Relaxed crystal structures

YTa3N6 (P21/m), relaxed in r2SCANh:
{"group": "P2_1/m", "cell": {"a": 8.515, "b": 3.147, "c": 8.842, "beta": 107.61}, "sites": [["Y", "2e", 0.0765, 0.25, 0.1956], ["Ta", "2e", 0.164, 0.25, 0.5855], ["Ta", "2e", 0.4855, 0.25, 0.3274], ["Ta", "2e", 0.6805, 0.25, 0.0097], ["N", "2e", 0.1389, 0.25, 0.9492], ["N", "2e", 0.3867, 0.25, 0.5332], ["N", "2e", 0.4718, 0.25, 0.0952], ["N", "2e", 0.6923, 0.25, 0.7671], ["N", "2e", 0.7531, 0.25, 0.2738], ["N", "2e", 0.9262, 0.25, 0.5918]]}
